Relaxed structures: amorphous SiO2/HfO2 with an oxide layer of 75% Ac and 25% Zr

Each slab has the added oxide between SiO2 below and HfO2 above. Learned potentials melted, quenched and relaxed it. DFT then relaxed only its middle, for up to 12 steps.

A slab (Ac6Hf24O109Si24Zr2), relaxed in r2SCAN:
165
Lattice="10.5 0 0 0 10.5 0 0 0 30" pbc="T T F"
O 10.183 8.895 5.349
O 0.717 1.18 5.573
O 9.416 6.224 5.621
O 10.373 3.712 5.698
O 7.665 4.291 5.97
Si 0.645 10.102 6.045
O 4.187 0.811 6.067
O 5.076 3.48 6.112
Si 9.2 7.764 6.115
O 2.51 2.918 6.249
O 7.568 8.087 6.169
O 2.205 9.547 6.2
Si 9.216 4.729 6.274
Si 0.905 2.618 6.375
O 4.89 8.663 6.522
Si 3.995 2.358 6.641
Si 6.223 4.49 6.718
O 5.842 6.102 6.68
Si 3.746 9.859 6.741
Si 6.169 7.696 6.978
O 10.27 10.38 7.378
O 9.73 7.758 7.65
O 9.373 4.705 7.904
O 0.59 2.769 7.995
O 6.368 3.982 8.246
O 4.166 2.169 8.261
Si 9.988 9.17 8.392
O 3.679 10.112 8.361
O 6.127 0.39 8.543
O 6.428 7.874 8.601
Si 10.389 3.931 8.917
Si 4.596 0.791 9.024
O 0.977 9.071 9.012
O 8.571 9.499 9.069
O 4.017 4.351 9.442
Si 5.644 4.449 9.581
O 1.197 4.691 9.609
Si 7.282 10.351 9.63
O 9.341 3.344 10.021
O 5.917 5.883 10.191
Si 6.173 7.623 10.188
Si 2.656 4.467 10.344
O 7.863 1.167 10.403
O 4.456 1.054 10.601
O 6.544 3.47 10.564
O 4.577 7.862 10.557
Si 0.967 8.896 10.697
O 6.506 9.375 10.681
Si 8.034 2.734 10.789
O 2.558 3.011 11.09
O 7.501 7.22 11.146
O 10.029 8.224 11.166
O 2.149 8.008 11.284
O 3.077 5.635 11.396
O 1.075 10.351 11.398
Si 3.517 7.206 11.616
Si 3.775 2.094 11.67
Si 8.811 7.55 12.003
O 8.15 3.024 12.362
O 4.769 2.973 12.508
O 3.127 0.993 12.708
O 9.205 6.122 12.685
Si 1.519 0.497 12.834
Ac 6.373 4.788 12.857
O 4.272 7.472 13.014
O 0.639 1.774 13.189
O 8.214 8.49 13.245
Ac 5.272 9.685 13.254
O 1.113 5.328 13.702
O 1.718 9.923 14.029
Si 10.171 5.877 14.059
Ac 8.974 2.138 14.462
Ac 2.419 3.569 14.476
O 6.736 0.554 14.633
O 4.631 4.669 14.591
O 10.217 7.451 14.62
Si 8.997 8.533 14.704
O 9.591 10.033 14.869
O 9.369 4.871 15.027
O 6.964 3.641 15.089
Si 5.486 3.904 15.734
O 1.08 1.744 15.846
O 4.585 9.792 15.793
Zr 0.881 10.313 15.835
O 8.08 8.141 15.965
O 4.796 2.447 16.079
Hf 5.828 0.749 16.381
O 9.361 2.534 16.939
O 2.195 4.031 16.879
O 5.634 4.853 17.011
O 1.756 9.06 17.149
Ac 8.227 4.83 17.346
Zr 3.644 9.173 17.609
O 10.01 10.277 17.552
O 7.382 10.484 17.617
Hf 0.954 2.765 17.738
Hf 8.622 8.697 17.874
O 4.938 0.232 18.219
O 2.112 1.08 18.237
O 9.421 6.915 18.311
Hf 8.633 1.39 18.442
O 7.095 2.681 18.391
O 3.811 7.424 18.548
O 10.255 4.225 18.698
Ac 3.808 4.849 18.663
O 6.948 8.278 18.948
Hf 0.891 10.102 19.302
O 10.32 1.659 19.42
O 6.482 5.042 19.543
O 3.073 9.755 19.504
O 1.952 3.195 19.684
O 9.547 9.115 19.729
Hf 6.134 10.165 19.734
O 4.628 2.998 19.914
Hf 3.165 1.536 20.058
Hf 10.139 7.128 20.231
O 1.347 8.223 20.234
O 7.601 0.908 20.292
Hf 6.656 3.11 20.328
Hf 6.469 6.869 20.354
Hf 3.371 7.971 20.522
Hf 0.001 3.624 20.554
O 8.539 3.558 20.719
O 5.244 8.634 20.714
O 0.908 5.596 20.804
O 4.553 6.172 20.838
O 1.494 0.637 20.91
O 4.856 0.68 20.895
O 8.35 6.391 20.892
O 3.055 2.031 22.468
O 6.554 2.028 22.468
O 10.06 2.033 22.47
O 3.053 7.28 22.466
O 6.557 7.277 22.464
O 10.065 7.283 22.467
O 3.051 4.753 22.664
O 6.553 4.751 22.661
O 10.055 4.754 22.661
O 3.056 10.004 22.667
O 6.555 10.001 22.662
O 10.057 10.004 22.666
Hf 4.802 5.865 22.946
Hf 8.303 5.866 22.949
Hf 1.306 0.619 22.954
Hf 4.804 0.617 22.953
Hf 8.304 0.615 22.953
Hf 1.304 5.87 22.95
Hf 3.051 3.28 24.053
Hf 6.551 3.279 24.053
Hf 10.054 3.282 24.053
Hf 3.055 8.529 24.053
Hf 6.555 8.527 24.051
Hf 10.057 8.531 24.055
O 1.304 1.989 24.426
O 4.803 1.984 24.426
O 8.3 1.984 24.424
O 1.304 7.237 24.427
O 4.806 7.232 24.42
O 8.305 7.234 24.42
O 1.3 4.431 24.48
O 4.803 4.425 24.474
O 8.303 4.426 24.476
O 1.307 9.679 24.483
O 4.806 9.674 24.478
O 8.303 9.675 24.479

A slab (Ac6Hf24O109Si24Zr2), relaxed in r2SCAN:
165
Lattice="10.5 0 0 0 10.5 0 0 0 30" pbc="T T F"
O 1.71 0.561 5.291
O 2.025 3.406 5.419
O 8.828 3.955 5.73
O 2.77 6.049 5.681
O 9.518 6.581 5.671
O 4.935 7.755 5.794
O 2.35 8.626 5.799
O 10.242 9.147 5.765
Si 1.447 2 6.012
O 10.325 1.927 6.135
Si 1.227 9.735 6.134
O 7.623 1.511 6.24
Si 3.375 7.465 6.249
O 7.717 8.217 6.346
Si 2.111 4.739 6.395
Si 8.882 2.516 6.507
Si 9.522 5.212 6.514
Si 9.323 7.994 6.453
Si 6.15 8.318 6.766
O 0.576 4.932 6.893
O 5.924 9.937 6.858
Si 6.875 0.625 7.406
O 2.175 1.933 7.469
O 3.033 4.495 7.69
O 1.116 10.161 7.724
O 8.635 5.38 7.881
O 3.365 7.484 7.875
O 9.944 7.774 7.959
O 8.842 2.826 8.105
O 5.944 7.46 8.146
O 8.086 10.448 8.251
O 5.98 1.523 8.398
Si 1.67 0.915 8.622
Si 8.258 4.146 8.856
Si 4.543 7.228 8.964
O 6.67 3.954 9.08
Si 0.083 8.602 9.153
Si 3.422 4.447 9.264
O 0.553 1.763 9.386
O 2.804 0.188 9.513
O 4.287 3.12 9.457
Si 5.798 2.646 9.552
O 4.335 5.764 9.586
Si 8.384 0.059 9.861
O 9.706 9.628 9.923
O 4.296 8.447 9.999
O 9.269 4.008 10.124
O 1.132 7.965 10.102
O 2.177 4.275 10.284
Si 10.004 2.551 10.388
O 8.832 1.458 10.522
Si 3.586 9.764 10.664
O 7.124 10.07 10.682
O 6.219 2.055 10.969
O 4.717 0.036 11.481
Si 2.023 3.328 11.635
Si 6.242 0.561 11.696
O 0.402 2.867 11.683
Si 1.262 8.295 11.831
O 2.496 9.355 11.771
O 3.005 2.156 11.86
O 1.856 6.837 12.22
O 0.009 8.805 12.594
O 1.975 4.271 12.971
O 6.763 0.534 13.168
O 7.795 7.588 13.2
Si 1.583 5.815 13.423
O 8.565 3.713 13.77
O 0.029 5.591 13.778
Hf 10.42 3.432 14.049
Zr 8.396 6.072 14.152
Ac 3.474 1.402 14.257
Ac 8.565 9.588 14.328
O 0.721 1.596 14.357
O 2.522 6.067 14.65
O 6.843 5.388 15.071
O 5.022 2.673 15.535
O 8.831 7.324 15.734
O 6.672 9.569 15.932
O 4.011 10.216 15.943
O 10.263 3.532 15.967
Ac 7.41 3.139 16.133
O 9.129 0.904 16.289
O 2.491 2.274 16.261
Si 2.552 6.296 16.267
O 3.693 7.434 16.366
Hf 0.545 1.657 16.476
O 1.168 7.012 16.724
Ac 6.137 7.024 16.666
Si 5.432 10.194 16.756
O 2.954 4.933 16.987
Hf 4.004 3.268 17.199
O 1.275 10.374 17.333
Zr 2.848 9.009 17.522
O 5.701 4.458 17.586
O 8.384 5.262 17.627
Hf 9.822 6.709 17.576
O 5.706 0.977 17.725
O 5.058 9.07 17.913
O 0.294 2.085 18.593
O 9.405 8.323 18.581
Ac 8.809 0.297 18.724
O 7.55 2.639 18.853
O 2.775 7.667 18.949
O 3.397 2.47 18.988
Hf 7.009 4.885 19.116
O 6.656 6.857 19.09
O 3.201 10.322 19.098
O 0.022 6.146 19.39
Hf 1.595 0.855 19.527
Hf 5.128 0.009 19.663
O 7.018 9.814 19.97
O 0.386 9.911 20.148
O 5.567 3.984 20.354
O 2.897 4.996 20.475
Hf 10.396 7.902 20.509
Ac 0.051 3.951 20.573
O 4.758 8.834 20.627
O 8.189 4.387 20.71
Hf 3.425 7.06 20.679
Hf 7.138 2.612 20.845
Hf 3.742 3.291 20.78
Hf 6.691 7.967 20.781
O 5.267 1.498 21.126
O 8.761 1.587 21.23
O 1.871 1.983 21.15
O 8.645 7.319 21.237
O 5.303 6.569 21.367
O 1.566 7.117 21.362
O 3.458 2.905 22.931
O 6.958 2.913 22.937
O 10.451 2.909 22.925
O 3.466 8.154 22.927
O 6.973 8.161 22.931
O 10.456 8.155 22.922
O 3.465 0.379 23.119
O 6.963 0.383 23.126
O 10.459 0.382 23.116
O 3.463 5.627 23.127
O 6.962 5.633 23.134
O 10.461 5.627 23.123
Hf 1.71 1.494 23.404
Hf 5.213 1.497 23.417
Hf 8.71 1.501 23.411
Hf 1.712 6.74 23.409
Hf 5.213 6.745 23.416
Hf 8.715 6.748 23.413
Hf 3.458 4.156 24.519
Hf 6.96 4.163 24.523
Hf 10.458 4.157 24.515
Hf 3.464 9.408 24.509
Hf 6.968 9.41 24.515
Hf 10.463 9.409 24.505
O 1.714 0.054 24.93
O 5.213 0.054 24.939
O 8.716 0.06 24.937
O 1.703 2.86 24.88
O 5.205 2.863 24.893
O 8.711 2.867 24.889
O 1.71 5.303 24.943
O 5.207 5.306 24.947
O 8.712 5.311 24.944
O 1.712 8.112 24.875
O 5.218 8.113 24.886
O 8.722 8.117 24.888

A slab (Ac6Hf24O109Si24Zr2), relaxed in r2SCAN:
165
Lattice="10.5 0 0 0 10.5 0 0 0 30" pbc="T T F"
O 8.546 9.016 5.239
O 9.991 1.163 5.436
O 8.214 6.169 5.469
O 1.482 3.083 5.865
O 9.409 3.753 5.882
Si 7.879 7.685 6.003
Si 9.007 10.452 5.991
O 6.736 4.058 6.065
O 2.165 5.665 6.148
O 7.59 0.715 6.208
Si 10.462 2.546 6.225
O 6.249 7.796 6.158
Si 8.198 4.75 6.312
O 4.088 3.887 6.485
O 3.49 7.952 6.452
Si 2.477 4.132 6.633
O 5.176 10.099 6.674
Si 4.969 8.501 6.896
Si 2.273 7.023 7.046
Si 5.566 3.624 7.113
O 0.841 7.789 7.095
Si 6.334 0.602 7.226
O 9.816 9.944 7.316
O 5.664 2.043 7.426
O 8.616 7.689 7.44
O 10.492 2.224 7.808
Si 10.016 8.405 7.817
O 8.33 4.993 7.929
O 2.137 4.033 8.218
O 5.89 4.426 8.512
O 4.992 8.235 8.485
O 6.987 0.029 8.591
O 2.608 6.528 8.571
Si 7.31 4.896 9.193
Si 0.421 1.849 9.315
Si 2.713 5.141 9.427
O 10.32 8.323 9.393
O 2.002 1.731 9.491
O 10.381 0.399 9.736
O 6.737 6.408 9.703
Si 5.219 7.08 9.692
O 4.293 5.709 9.935
Si 7.346 0.127 10.131
O 7.838 1.616 10.354
O 10.172 2.866 10.393
O 7.845 4.123 10.45
Si 10.116 9.507 10.471
O 4.321 2.276 10.624
O 3.411 10.27 10.605
Si 3.002 1.398 10.726
O 8.453 9.569 10.696
O 2.199 4.646 10.842
Si 8.644 2.823 11.011
O 4.89 8.019 11.004
O 6.099 10.309 11.056
Si 4.689 9.598 11.331
O 0.253 9.304 11.903
Ac 4.684 4.071 12.039
O 2.207 1.621 12.144
O 8.715 2.723 12.595
O 9.563 5.592 12.62
O 6.921 4.739 12.916
O 4.474 9.973 12.915
Ac 0.656 3.68 13.045
O 5.905 1.926 13.284
Ac 8.625 9.311 13.348
Si 8.184 5.718 13.352
O 7.458 7.136 13.724
Ac 1.915 10.34 13.771
Si 5.225 0.593 13.927
O 2.98 4.37 13.881
O 4.668 6.392 13.894
O 2.072 6.943 13.894
O 10.181 0.509 14.111
Zr 7.435 3.092 14.385
Si 3.24 5.896 14.441
O 6.452 10.144 14.536
O 10.154 7.985 14.681
Si 0.789 6.857 14.91
O 4.054 0.946 14.957
O 8.139 5.101 14.955
O 0.409 5.308 15.078
O 9.413 3.045 15.157
Hf 6.211 5.982 15.184
O 1.521 2.021 15.285
O 5.737 4.024 15.327
O 7.219 1.689 15.83
Si 7.093 0.094 16.019
Hf 10.288 1.367 15.982
O 8.609 9.949 16.003
O 3.241 5.782 16.059
O 1.301 7.46 16.344
Ac 3.512 3.017 16.358
Hf 9.761 4.553 16.72
O 6.272 6.702 16.926
Zr 9.899 8.4 16.887
O 0.718 10.158 16.904
O 9.129 6.567 17.09
O 6.191 10.049 17.19
O 10.254 2.638 17.599
O 8.054 4.449 17.848
O 0.808 5.115 17.878
Hf 2.272 6.395 17.854
O 3.462 4.798 18.333
O 2.803 1.137 18.427
O 3.233 8.294 18.408
O 8.532 8.639 18.42
O 7.787 1.313 18.624
Hf 7.467 6.496 18.572
Hf 1.827 9.816 18.613
O 0.631 7.981 18.724
Hf 7.065 10.01 19.037
Hf 7.212 3.152 19.081
O 5.225 2.71 19.28
O 6.159 7.95 19.371
O 6.231 5.101 19.562
O 0.345 10.322 19.821
Ac 0.065 2.212 20.006
O 5.377 10.328 20.023
Hf 3.989 1.311 20.052
Hf 4.348 4.657 20.055
Hf 4.393 8.368 20.084
Hf 9.681 8.479 20.167
O 8.58 6.787 20.35
O 3.468 6.522 20.475
O 2.966 9.965 20.529
O 3.006 3.057 20.622
O 8.381 3.115 20.602
O 8.308 9.89 20.654
O 4.374 1.307 22.231
O 9.626 1.31 22.239
O 4.372 4.811 22.232
O 9.623 4.813 22.239
O 4.374 8.31 22.231
O 9.625 8.309 22.238
O 1.846 1.315 22.43
O 7.098 1.317 22.43
O 1.844 4.814 22.428
O 7.097 4.816 22.431
O 1.847 8.313 22.429
O 7.099 8.316 22.432
Hf 2.96 3.065 22.715
Hf 8.212 3.065 22.722
Hf 2.961 6.564 22.716
Hf 8.213 6.565 22.724
Hf 2.962 10.064 22.716
Hf 8.214 10.065 22.723
Hf 0.378 1.314 23.823
Hf 5.625 1.313 23.816
Hf 0.378 4.814 23.822
Hf 5.625 4.814 23.817
Hf 0.377 8.313 23.822
Hf 5.625 8.314 23.817
O 1.523 3.065 24.243
O 4.33 3.062 24.186
O 6.771 3.064 24.244
O 9.582 3.066 24.195
O 1.525 6.563 24.242
O 4.332 6.565 24.187
O 6.772 6.564 24.244
O 9.583 6.566 24.198
O 1.524 10.065 24.242
O 4.332 10.062 24.189
O 6.772 10.066 24.244
O 9.584 10.061 24.196

A slab (Ac6Hf24O109Si24Zr2), relaxed in r2SCAN:
165
Lattice="10.5 0 0 0 10.5 0 0 0 30" pbc="T T F"
O 1.194 2.421 5.42
O 9.444 0.815 5.779
O 3.773 2.955 5.845
O 1.853 4.984 5.802
O 1.628 7.661 5.897
Si 2.246 3.444 6.137
O 3.962 6.274 6.123
O 5.391 8.342 6.053
O 7.312 9.922 6.078
O 5.031 0.62 6.193
Si 0.433 1.247 6.241
O 1.341 10.381 6.198
O 9.752 8.802 6.368
Si 2.404 6.354 6.492
O 6.418 5.698 6.624
Si 0.856 8.887 6.636
Si 8.786 10.09 6.631
Si 5.823 9.786 6.667
Si 4.861 2.137 6.752
O 6.269 3.005 6.764
Si 5.295 6.881 6.767
Si 6.443 4.4 7.616
O 0.125 1.775 7.745
O 2.088 3.343 7.736
O 2.34 6.485 8.121
O 1.108 8.76 8.233
O 8.699 10.322 8.246
O 4.353 1.982 8.303
O 5.719 9.681 8.296
O 5.27 7.155 8.369
O 5.158 4.375 8.612
O 7.704 4.504 8.647
Si 0.986 2.712 8.725
Si 1.553 7.498 9.135
Si 5.941 8.342 9.224
O 7.572 8.176 9.339
Si 4.359 3.202 9.383
O 0.121 3.906 9.372
O 0.277 6.563 9.457
Si 8.519 9.476 9.62
O 1.654 1.647 9.77
O 3.084 3.833 10.17
Si 7.784 4.638 10.274
Si 0.102 5.227 10.289
O 9.896 9.009 10.293
O 5.237 2.578 10.59
O 1.924 8.175 10.587
O 5.207 8.455 10.611
O 7.766 10.431 10.698
O 9.111 5.304 10.849
O 7.807 3.09 10.919
O 6.624 5.422 11.135
Si 2.058 1.138 11.273
Si 0.603 8.928 11.37
O 1.169 5.06 11.482
Si 6.428 2.588 11.601
O 3.516 0.674 11.733
Si 2.405 4.026 11.669
O 1.037 10.46 11.699
O 1.764 2.543 12.149
Si 7.572 10.43 12.313
O 6.527 1.241 12.482
O 0.218 8.158 12.694
Ac 4.37 8.823 12.662
O 3.411 4.422 12.8
Si 6.64 5.24 12.785
O 6.146 3.623 12.862
O 6.89 9.155 12.986
O 8.897 0.353 13.121
O 8.029 5.226 13.539
O 5.508 6.179 13.516
Ac 4.06 2.349 13.875
Ac 8.847 2.833 13.866
Ac 9.261 8.647 14.501
O 3.685 10.438 14.457
Si 4.836 6.002 15.02
O 3.577 7.008 15.073
O 0.076 3.389 15.261
O 4.619 4.45 15.488
O 0.985 9.052 15.601
O 7.242 3.108 15.727
O 5.528 8.999 15.675
Si 4.533 10.289 15.822
O 8.912 0.745 15.943
O 5.558 1.076 15.872
O 2.902 2.351 16.036
O 6.022 6.33 16.144
Zr 1.917 7.444 16.326
O 10.48 6.708 16.37
Ac 1.02 0.849 16.464
O 2.096 5.227 16.683
Hf 7.302 1.3 16.84
Hf 0.158 4.549 16.8
O 8.257 8.188 16.798
Hf 6.821 4.519 17.045
Hf 3.392 3.838 17.142
O 3.586 10.163 17.1
O 8.728 5.07 17.216
Zr 6.312 8.132 17.27
O 0.499 2.957 17.965
Hf 9.188 6.96 18.11
O 5.168 4.12 18.2
O 2.452 7.574 18.189
O 6.84 10.167 18.176
O 7.425 2.763 18.251
O 7.167 6.457 18.585
O 1.268 10.27 18.553
O 5.064 8.013 18.847
O 0.297 6.029 18.869
O 2.781 3.412 19.035
O 9.26 8.673 19.47
Ac 3.609 10.038 19.486
O 4.622 1.695 19.74
O 9.221 0.836 19.879
Hf 1.97 6.536 19.855
Hf 0.857 3.064 19.976
O 3.948 5.786 20.036
Hf 7.655 9.971 19.987
O 9.515 3.785 20.073
Hf 5.783 6.594 20.111
Hf 0.236 10.002 20.142
Hf 7.881 2.882 20.177
Hf 4.486 3.504 20.163
O 6.516 4.492 20.583
O 1.431 1.222 20.713
O 1.61 8.367 20.676
O 6.926 1.175 20.783
O 1.59 4.726 20.792
O 6.77 8.29 20.754
O 0.127 2.999 22.349
O 0.125 6.501 22.348
O 5.375 6.501 22.349
O 0.126 10.001 22.347
O 5.375 9.999 22.348
O 5.376 2.998 22.351
O 2.655 2.992 22.545
O 7.904 2.994 22.546
O 2.654 6.491 22.544
O 7.904 6.492 22.547
O 2.654 9.992 22.545
O 7.904 9.992 22.544
Hf 1.541 1.242 22.834
Hf 6.791 1.242 22.832
Hf 1.541 4.742 22.833
Hf 6.791 4.744 22.834
Hf 1.542 8.242 22.831
Hf 6.791 8.242 22.833
Hf 4.127 2.991 23.935
Hf 9.378 2.993 23.935
Hf 4.126 6.492 23.934
Hf 9.378 6.492 23.933
Hf 4.127 9.991 23.933
Hf 9.377 9.992 23.933
O 0.173 1.247 24.307
O 5.423 1.244 24.305
O 0.173 4.748 24.303
O 5.422 4.746 24.306
O 0.173 8.247 24.304
O 5.422 8.247 24.306
O 2.982 1.241 24.359
O 8.232 1.242 24.358
O 2.981 4.741 24.359
O 8.232 4.742 24.362
O 2.982 8.241 24.357
O 8.232 8.242 24.358

A slab (Ac6Hf24O109Si24Zr2), relaxed in r2SCAN:
165
Lattice="10.5 0 0 0 10.5 0 0 0 30" pbc="T T F"
O 4.05 3.231 5.383
O 6.595 4.036 5.456
O 1.349 4.02 5.636
O 7.47 6.649 5.647
O 6.12 1.372 5.793
O 5.039 7.69 5.802
O 3.249 5.728 5.866
Si 5.555 2.891 5.968
O 6.96 9.418 6.003
Si 2.902 4.169 6.116
O 9.084 4.483 6.055
Si 7.578 5.099 6.22
Si 6.583 7.89 6.283
O 8.576 0.774 6.475
Si 0.034 3.964 6.62
Si 3.808 7.034 6.63
Si 7.029 0.372 6.729
O 2.605 8.134 6.74
O 0.008 2.388 7.008
O 0.534 10.145 6.972
Si 9.966 0.881 7.285
O 5.448 2.96 7.575
Si 1.488 8.949 7.626
O 2.979 3.756 7.707
O 0.316 5.029 7.812
O 6.995 5.216 7.756
O 6.71 7.757 7.907
O 4.504 6.445 8.004
O 0.514 7.755 8.182
O 6.599 0.377 8.354
Si 4.164 3.02 8.531
Si 6.077 6.374 8.474
O 2.411 9.719 8.711
O 9.461 0.794 8.814
Si 0.559 6.25 8.823
O 3.743 1.508 8.94
Si 2.713 0.477 9.658
O 9.509 6.086 9.672
O 4.834 3.805 9.807
O 1.722 6.068 9.867
O 1.361 1.288 9.987
O 6.701 6.491 9.999
Si 10.279 0.956 10.21
Ac 6.25 10.226 10.432
Si 8.139 5.773 10.543
O 7.509 4.245 10.652
O 10.197 9.989 10.909
O 3.457 10.265 10.933
Si 6.012 3.587 10.973
O 9.629 2.109 11.137
O 6.082 2.007 11.322
Si 2.022 6.219 11.465
O 2.789 7.649 11.547
O 2.851 4.878 11.769
Si 3.57 8.977 12.021
O 8.512 6.361 12.067
O 7.866 9.92 12.142
O 5.142 8.764 12.169
O 5.423 4.396 12.27
O 0.676 6.277 12.37
Si 9.453 9.874 12.367
Si 9.583 2.234 12.79
Si 3.917 4.429 12.931
Si 9.804 6.821 13.029
O 9.841 8.461 13.036
O 10.08 0.656 13.185
O 8.138 2.583 13.386
O 2.868 9.549 13.377
O 0.136 3.193 13.505
O 3.653 2.988 13.594
Ac 6.061 1.521 13.931
O 3.745 5.699 13.921
Ac 6.944 8.294 14.252
O 9.493 6.498 14.591
Ac 1.744 1.715 14.671
O 5.05 9.782 14.819
O 7.879 10.45 14.786
Si 3.51 9.342 14.904
Si 4.13 6.407 15.335
O 6.041 3.365 15.427
O 5.68 6.701 15.38
O 3.261 7.807 15.443
Ac 8.679 3.627 15.684
O 2.607 10.254 15.837
O 10.264 1.618 16
Hf 8.998 0.109 16.39
O 3.609 5.379 16.485
O 10.463 9.063 16.561
O 3.151 2.406 16.697
Zr 9.524 7.271 16.75
Zr 4.674 3.708 16.781
O 7.932 8.626 16.763
O 7.722 1.719 16.876
O 8.201 5.65 16.895
Ac 2.117 9.009 17.97
O 0.678 6.653 18.056
O 6.154 3.743 18.322
O 8.843 0.069 18.576
O 3.672 0.358 18.563
O 6.217 7.174 18.591
O 6.335 0.141 18.666
Hf 2.53 2.015 18.691
O 8.698 3.684 18.656
O 3.628 3.878 18.699
O 3.39 7.045 18.698
Hf 7.515 1.868 18.846
Hf 7.445 5.501 18.806
O 8.775 7.257 18.75
O 1.084 3.565 18.897
Hf 7.363 8.881 18.89
O 0.992 0.815 19.049
Hf 2.206 5.431 18.987
O 0.697 8.835 20.021
Hf 10.018 3.813 20.14
Hf 4.784 7.227 20.148
Hf 10.079 0.025 20.176
Hf 4.857 0.129 20.154
Hf 4.952 3.737 20.238
Hf 10.156 7.181 20.193
O 6.058 2.018 20.325
O 6.02 5.419 20.365
O 6.007 8.896 20.412
O 9.015 1.924 20.53
O 0.793 5.533 20.455
O 3.427 2.027 20.583
O 8.729 5.434 20.552
O 8.69 8.948 20.625
O 3.547 8.981 20.628
O 3.456 5.426 20.673
O 4.649 0.205 22.287
O 9.898 0.206 22.281
O 4.646 3.701 22.288
O 9.896 3.703 22.283
O 4.644 7.199 22.282
O 9.893 7.201 22.276
O 2.119 0.204 22.481
O 7.366 0.201 22.478
O 2.116 3.702 22.482
O 7.365 3.7 22.481
O 2.113 7.202 22.471
O 7.364 7.201 22.47
Hf 3.233 1.954 22.772
Hf 8.482 1.951 22.765
Hf 3.23 5.454 22.766
Hf 8.48 5.452 22.76
Hf 3.23 8.951 22.763
Hf 8.48 8.951 22.758
Hf 0.643 0.201 23.869
Hf 5.894 0.198 23.872
Hf 0.641 3.702 23.871
Hf 5.894 3.7 23.873
Hf 0.641 7.201 23.863
Hf 5.893 7.199 23.866
O 9.844 1.954 24.243
O 4.594 5.455 24.243
O 9.843 5.457 24.239
O 4.596 8.95 24.238
O 9.845 8.953 24.233
O 7.038 1.948 24.292
O 1.787 1.952 24.295
O 4.596 1.954 24.252
O 1.786 5.455 24.29
O 7.038 5.452 24.287
O 1.788 8.949 24.288
O 7.039 8.947 24.288
